Relaxed structures from a DFT study of these cases:
- Mo(CO)6 adsorbed on a full inhibitor layer of HCOOH (bound by HCOOH + NH2* → CHO2* + NH3; 4.3 per nm²) on amorphous Si3N4 with 4.3 NH2 and 4.3 NH per nm²
- the reaction [CHO2]* + Mo(CO)6 → [CHO2]Mo(CO)5* + CO at a full inhibitor layer of HCOOH (bound by HCOOH + NH2* → CHO2* + NH3; 4.3 per nm²) on amorphous Si3N4 with 4.3 NH2 and 4.3 NH per nm²
- the reaction Mo(CO)6 → Mo(CO)5* + CO at a full inhibitor layer of HCOOH (bound by HCOOH + NH2* → CHO2* + NH3; 4.3 per nm²) on amorphous Si3N4 with 4.3 NH2 and 4.3 NH per nm²
- the reaction Mo(CO)6 → MoC6O6(NH2)* (in which the surface's Si-N bond parts, with what it took from the surface in brackets) at a full inhibitor layer of HCOOH (bound by HCOOH + NH2* → CHO2* + NH3; 4.3 per nm²) on amorphous Si3N4 with 4.3 NH2 and 4.3 NH per nm²
- Mo(CO)6 adsorbed on a full inhibitor layer of HCOOH (bound by HCOOH + NH2* → CHO2* + NH3; 4.3 per nm²), less one molecule per cell, on amorphous Si3N4 with 4.3 NH2 and 4.3 NH per nm²
- the reaction [CHO2]* + Mo(CO)6 → [CHO2]Mo(CO)5* + CO at a full inhibitor layer of HCOOH (bound by HCOOH + NH2* → CHO2* + NH3; 4.3 per nm²), less one molecule per cell, on amorphous Si3N4 with 4.3 NH2 and 4.3 NH per nm²
- the reaction Mo(CO)6 → Mo(CO)5* + CO at a full inhibitor layer of HCOOH (bound by HCOOH + NH2* → CHO2* + NH3; 4.3 per nm²), less one molecule per cell, on amorphous Si3N4 with 4.3 NH2 and 4.3 NH per nm²
- the reaction Mo(CO)6 → MoC6O6(NH2)* (in which the surface's Si-N bond parts, with what it took from the surface in brackets) at a full inhibitor layer of HCOOH (bound by HCOOH + NH2* → CHO2* + NH3; 4.3 per nm²), less one molecule per cell, on amorphous Si3N4 with 4.3 NH2 and 4.3 NH per nm²

They can include metastable forms and reference structures, such as a clean host or a free molecule. Learned potentials proposed many of the starting structures, and made any amorphous part.

A slab (C9H24MoN42O13Si31), relaxed in r2SCAN+rVV10 with the first 39 atoms held:
120
Lattice="10.7284 0 0 0.5929 10.8538 0 0 0 27.5" pbc="T T F"
H 2.188 4.547 6
H 5.754 2.33 6.18
H 10.494 4.261 6.169
H 3.997 7.335 6.398
H 6.981 8.052 6.417
H 3.483 2.948 6.589
H 6.258 10.457 6.727
H 5.228 4.859 6.786
Si 1.007 4.577 6.898
H 1.956 8.568 7.009
H 10.335 1.802 7.178
N 3.734 6.919 7.282
Si 5.192 1.868 7.478
N 3.711 2.662 7.536
N 8.811 6.255 7.483
H 2.967 10.382 7.474
N 5.474 0.144 7.553
H 8.732 0.884 7.605
H 11.187 8.916 7.608
N 0.959 6.191 7.706
Si 7.428 7.49 7.714
N 8.138 0.096 7.828
Si 4.791 5.75 7.882
Si 2.231 7.385 7.867
N 10.335 8.554 8.019
N 1.193 3.546 8.275
Si 10.277 6.88 8.401
N 3.258 10.443 8.433
Si 10.619 2.415 8.501
N 6.178 6.616 8.522
Si 6.697 0.455 8.707
N 6.376 2.136 8.839
Si 2.889 3.427 8.774
Si 9.291 9.658 8.783
Si 8.696 4.95 8.914
N 7.897 8.588 8.904
N 9.094 3.269 8.985
N 3.942 4.813 9.137
N 2.371 7.853 9.543
Si 2.265 0.796 9.614
N 0.54 1.142 9.569
Si 3.482 9.263 9.636
Si 7.495 3.032 9.839
N 9.804 5.952 9.793
N 7.271 4.74 9.886
N 3.089 2.256 9.984
N 4.976 8.638 10.029
Si 6.636 8.912 10.035
Si 6.415 6.196 10.214
N 7.096 10.527 10.335
N 9.639 10.529 10.317
Si 3.922 5.1 10.827
N 3.42 10.564 10.81
Si 10.529 0.253 10.895
Si 1.948 7.081 11.106
N 7.056 7.576 11.07
N 5.004 6.296 11.24
N 2.285 5.349 11.266
N 7.812 2.482 11.469
Si 10.021 5.758 11.464
Si 8.409 10.345 11.505
Si 3.683 2.451 11.598
N 4.658 3.796 11.582
Si 4.68 7.944 11.639
N 0.956 9.669 11.604
N 11.093 7.065 11.756
N 10.506 4.119 11.871
N 4.747 1.265 12.221
Si 9.448 2.741 12.239
N 3.017 7.999 12.151
N 10.504 1.35 12.281
Si 1.455 4.242 12.33
Si 4.383 10.708 12.262
Si 10.617 8.581 12.44
N 8.932 8.868 12.374
N 2.223 2.708 12.525
H 5.014 4.051 12.502
N 8.711 6.022 12.528
Si 7.917 7.502 12.508
Si 6.444 1.795 12.579
N 5.272 9.272 12.607
N 7.385 0.401 12.887
Si 2.123 9.367 12.853
Si 1.322 1.397 13.189
H 8.605 5.431 13.345
N 2.937 10.833 13.309
H 5.537 9.154 13.576
H 7.801 10.666 13.691
N 6.167 2.847 13.869
O 9.038 3.032 13.857
O 1.404 4.92 13.889
O 6.998 7.589 13.921
N 0.834 8.841 13.875
O 3.624 5.276 14.116
H 6.794 3.536 14.253
H 5.305 2.776 14.394
H 9.162 1.103 14.538
C 2.5 5.306 14.547
O 0.834 1.795 14.747
H 0.868 8.273 14.707
C 8.899 2.128 14.808
O 7.198 5.554 14.897
C 6.735 6.66 14.856
O 6.002 10.534 15.396
O 2.89 2.279 15.555
H 2.243 5.665 15.554
H 6.033 7.056 15.602
C 1.71 2.141 15.712
O 8.478 2.443 15.905
C 6.188 0.216 16.062
H 1.185 2.289 16.666
O 9.967 9.34 16.703
C 9.342 10.28 16.922
Mo 7.518 0.982 17.365
C 6.177 2.49 17.81
O 5.394 3.283 18.058
C 7.24 10.681 18.688
C 8.81 1.609 18.853
O 6.726 9.992 19.455
O 9.489 1.889 19.727
